Relaxed crystal structures

YScAs (P4/nmm), relaxed in PBE:
{"group": "P4/nmm", "origin": 2, "cell": {"a": 4.13, "c": 7.867}, "sites": [["Y", "2c", 0.25, 0.25, 0.353], ["Sc", "2a", 0.75, 0.25, 0], ["As", "2c", 0.25, 0.25, 0.7366]]}

TmSbTe (P4/nmm), relaxed in PBE:
{"group": "P4/nmm", "origin": 2, "cell": {"a": 4.255, "c": 9.166}, "sites": [["Tm", "2c", 0.25, 0.25, 0.2762], ["Sb", "2a", 0.75, 0.25, 0], ["Te", "2c", 0.25, 0.25, 0.6227]]}

LaGeTe (P4/nmm), relaxed in PBE:
{"group": "P4/nmm", "origin": 2, "cell": {"a": 4.333, "c": 9.282}, "sites": [["La", "2c", 0.25, 0.25, 0.2687], ["Ge", "2a", 0.75, 0.25, 0], ["Te", "2c", 0.25, 0.25, 0.6374]]}

SmScAs (P4/nmm), relaxed in PBE:
{"group": "P4/nmm", "origin": 2, "cell": {"a": 4.188, "c": 7.975}, "sites": [["Sm", "2c", 0.25, 0.25, 0.3523], ["Sc", "2a", 0.75, 0.25, 0], ["As", "2c", 0.25, 0.25, 0.7444]]}
